Relaxed point defects in Au3NbSe4 (P-43m)

Each is one defect in a periodic cell, named by the atoms that it adds and removes. Nearby atoms may have rearranged, and its site needn't be the most stable one. Unless it was free, the lattice is the bulk crystal's, which may come from another functional.

One Se vacancy (Au18Nb6Se23, charge -2), loosely relaxed in r2SCAN+rVV10:
47
Lattice="-5.9989 -5.9989 5.9989 -5.9989 5.9989 5.9989 -5.9989 0 -11.9978" pbc="T T T"
Se -7.592 -1.572 -10.384
Nb -8.971 2.853 -8.987
Au -9.142 -0.155 -8.737
Se -7.51 1.447 -7.532
Se -10.315 -1.952 -7.264
Au -8.941 3.038 -6.008
Au -9.306 -3.772 -5.528
Se -7.497 -1.336 -4.502
Se -10.372 1.587 -4.398
Se -13.257 -1.93 -4.346
Au -11.573 -3.784 -3.181
Au -14.681 -0.137 -3.152
Au -6.055 -2.888 -3.061
Nb -9.019 -2.815 -3.054
Au -3.098 0.068 -3.046
Nb -9.015 3.161 -3.01
Au -12.015 2.939 -2.932
Au -8.8 0.086 -2.826
Se -7.666 -4.36 -1.657
Se -10.502 -1.359 -1.567
Se -10.534 4.613 -1.638
Se -4.472 -1.515 -1.54
Se -7.487 1.805 -1.504
Se -13.592 1.479 -1.45
Au -9.039 -2.811 -0.043
Au -9.121 3.176 -0.032
Se -10.497 -4.297 1.511
Se -13.671 -1.311 1.525
Se -10.473 1.619 1.529
Se -7.568 4.538 1.523
Se -7.461 -1.534 1.569
Se -4.471 1.423 1.568
Au -15.588 0.319 2.55
Au -12.02 -2.74 2.927
Au -5.983 3.047 2.907
Nb -8.97 -2.951 2.99
Au -5.921 -3.038 3.007
Au -8.958 0.057 2.967
Nb -9.007 3.062 2.98
Se -7.554 -4.471 4.415
Se -7.519 1.62 4.424
Se -10.372 -1.5 4.5
Au -8.955 -3.057 6.048
Au -9.021 3.017 5.985
Se -10.407 1.408 7.492
Nb -8.979 2.849 8.978
Se -10.367 -1.549 10.356

One Nb vacancy (Au18Nb5Se24, charge -5), loosely relaxed in r2SCAN+rVV10:
47
Lattice="-5.9989 -5.9989 5.9989 -5.9989 5.9989 5.9989 -5.9989 0 -11.9978" pbc="T T T"
Nb -9.022 3.018 -8.968
Au -9.005 0.015 -8.871
Se -7.452 1.672 -7.638
Se -10.306 -1.684 -7.438
Au -8.93 2.956 -5.953
Au -9.004 -3.075 -5.168
Se -10.755 -4.815 -4.752
Se -7.258 -1.322 -4.746
Se -10.338 1.439 -4.364
Se -13.389 -1.653 -4.27
Au -11.149 -3.074 -2.99
Au -6.864 -3.088 -3.004
Au -9.003 -0.841 -3.001
Au -14.9 0.033 -3.042
Au -3.083 0.032 -2.962
Au -11.971 2.923 -2.996
Au -6.019 2.939 -3.002
Nb -8.992 3.02 -3.005
Se -4.607 -1.656 -1.747
Se -7.65 1.441 -1.64
Se -10.406 4.516 -1.635
Se -16.427 -1.497 -1.498
Se -13.668 1.699 -1.488
Se -10.745 -1.305 -1.251
Au -9.006 -3.064 -0.823
Au -9.069 2.943 -0.05
Se -7.673 -1.673 1.442
Se -10.326 -4.299 1.49
Se -1.531 -1.506 1.506
Se -7.559 4.5 1.487
Se -13.582 -1.476 1.627
Se -4.469 1.564 1.56
Se -10.55 1.676 1.643
Au -8.988 0.019 2.863
Au -5.993 -2.85 3.001
Au -15.008 0.673 3.006
Nb -8.962 3.021 2.957
Au -5.994 3.112 3
Nb -8.993 -2.978 3.071
Se -7.527 1.568 4.437
Se -7.52 -4.42 4.511
Se -10.455 -1.506 4.486
Se -13.261 1.185 4.765
Au -9.061 3.139 5.905
Au -8.938 -2.873 6.084
Se -10.469 1.581 7.482
Nb -8.989 3.022 8.915

One Au vacancy (Au17Nb6Se24, charge -1), relaxed in r2SCAN+rVV10:
47
Lattice="-5.9989 -5.9989 5.9989 -5.9989 5.9989 5.9989 -5.9989 0 -11.9978" pbc="T T T"
Se -7.534 -1.542 -10.434
Au -8.935 0.034 -8.915
Se -7.398 1.653 -7.657
Se -10.448 -1.553 -7.535
Au -9.077 -3.071 -5.957
Au -8.913 2.934 -6.041
Se -7.556 -1.542 -4.467
Se -10.435 1.536 -4.471
Se -10.599 -4.339 -4.338
Se -13.387 -1.667 -4.34
Au -14.909 -0.046 -3.068
Nb -14.97 -3.005 -3.003
Nb -9.015 -3.001 -3.002
Au -6.015 -3.011 -2.995
Au -3.001 0.009 -3.001
Nb -14.99 2.996 -2.99
Au -11.995 2.959 -3.001
Nb -8.994 3 -3.015
Au -9.076 -0.043 -2.931
Se -10.602 -1.664 -1.664
Se -10.461 4.457 -1.567
Se -7.564 -4.466 -1.526
Se -16.431 -1.544 -1.535
Se -4.464 -1.546 -1.544
Se -13.553 1.533 -1.528
Se -7.552 1.538 -1.542
Au -9.087 -2.926 -0.041
Au -9.004 3.024 -0.009
Se -10.465 -4.438 1.539
Se -13.542 -1.543 1.534
Se -7.549 -1.548 1.522
Se -4.434 1.532 1.526
Se -10.458 1.554 1.538
Se -7.529 4.457 1.542
Au -15.065 0.038 2.916
Au -12 -2.986 3.013
Nb -8.993 -2.995 2.996
Au -5.992 -2.995 2.986
Au -8.993 0.004 2.999
Nb -8.993 3.006 2.996
Au -5.978 2.993 2.996
Se -7.533 -4.441 4.459
Se -10.439 -1.547 4.475
Se -7.534 1.555 4.461
Au -8.91 -2.93 6.039
Au -8.994 3.02 6.007
Se -10.439 1.531 7.543

One interstitial Se atom (Au18Nb6Se25, charge -2), loosely relaxed in r2SCAN+rVV10:
49
Lattice="-5.9989 -5.9989 5.9989 -5.9989 5.9989 5.9989 -5.9989 0 -11.9978" pbc="T T T"
Se -7.445 1.689 -7.689
Se -10.425 4.445 -7.387
Au -10.06 -2.909 -6.167
Au -9.317 2.343 -6.073
Se -7.557 -1.736 -4.502
Se -7.475 3.417 -4.454
Se -10.916 -4.4 -4.422
Se -10.676 1.121 -4.367
Se -13.503 -1.359 -4.298
Nb -8.635 -3.7 -3.346
Au -11.983 2.92 -3.095
Nb -14.99 -2.859 -2.985
Au -2.631 0.181 -3.049
Au -9.205 -0.716 -2.913
Au -15.1 0.121 -2.881
Nb -9.036 2.42 -2.927
Au -11.387 -2.633 -2.773
Au -5.89 2.146 -2.686
Au -6.093 -2.404 -2.422
Se -10.286 4.293 -1.654
Se -13.793 1.899 -1.519
Se -4.168 -1.222 -1.412
Se -7.637 1.064 -1.305
Se -7.449 -4.208 -1.156
Se -11.052 -0.897 -1.007
Au -9.251 -2.6 -0.652
Au -8.713 3.004 -0.013
Se -7.821 -1.397 1.419
Se -13.306 0.737 1.355
Se -4.39 1.723 1.449
Se -10.232 -4.401 1.482
Se -7.312 4.516 1.54
Se -10.443 1.986 1.673
Au -2.721 0.185 2.694
Au -6.068 -2.669 2.752
Au -14.737 -0.617 2.79
Nb -3.082 -2.77 2.904
Au -9.264 0.114 2.947
Nb -9.057 -2.847 3.019
Au -5.938 2.94 3.092
Nb -8.874 3.208 3.063
Se -4.523 -1.125 4.173
Se -10.687 -1.522 4.386
Se -7.558 1.51 4.433
Se -7.456 -4.1 4.486
Au -8.985 -2.552 6.019
Au -8.965 2.933 5.983
Se -7.413 4.456 7.41
Se -10.535 1.663 7.534

One interstitial Au atom (Au19Nb6Se24, charge +1), relaxed in r2SCAN+rVV10:
49
Lattice="-5.9989 -5.9989 5.9989 -5.9989 5.9989 5.9989 -5.9989 0 -11.9978" pbc="T T T"
Au -8.995 -0.017 -8.977
Se -10.412 -1.612 -7.515
Se -7.551 1.539 -7.515
Au -8.959 -3.047 -5.98
Au -9.041 3.017 -6.017
Se -10.463 1.573 -4.468
Se -10.539 -4.397 -4.411
Se -7.576 -1.47 -4.425
Nb -9.025 -2.953 -2.972
Au -9.053 0.034 -2.961
Au -3.002 -0.013 -3.007
Nb -14.974 2.976 -3.013
Nb -8.97 3.026 -3.033
Au -5.978 2.975 -2.958
Au -11.983 3.07 -3.043
Au -12.027 -2.941 -2.919
Se -4.488 -1.591 -1.593
Se -13.442 1.476 -1.606
Se -10.414 4.511 -1.601
Se -7.584 -4.394 -1.456
Se -10.506 -1.477 -1.49
Se -7.545 1.57 -1.535
Au -9.053 -2.91 0.035
Au -8.973 3.086 -0.024
Au -13.104 1.109 1.115
Se -10.399 1.481 1.436
Se -10.46 -4.455 1.543
Se -13.444 -1.589 1.456
Se -1.56 -1.538 1.514
Se -4.469 1.501 1.546
Se -7.518 4.455 1.549
Se -7.505 -1.552 1.574
Nb -8.98 -3.013 3.014
Au -5.992 -3.048 3.029
Au -14.955 0.048 2.964
Au -8.988 -0.013 3.02
Au -12.019 2.957 2.967
Nb -8.994 2.98 2.969
Au -6.002 2.957 2.999
Nb -3.011 2.983 2.993
Se -4.492 4.454 4.44
Se -7.538 -4.497 4.477
Se -10.445 -1.558 4.483
Se -7.553 1.537 4.46
Au -9.004 -3.046 6.008
Au -9.027 3 5.985
Se -7.55 -1.563 7.529
Se -10.463 1.534 7.536
Au -9.026 -0.018 8.969
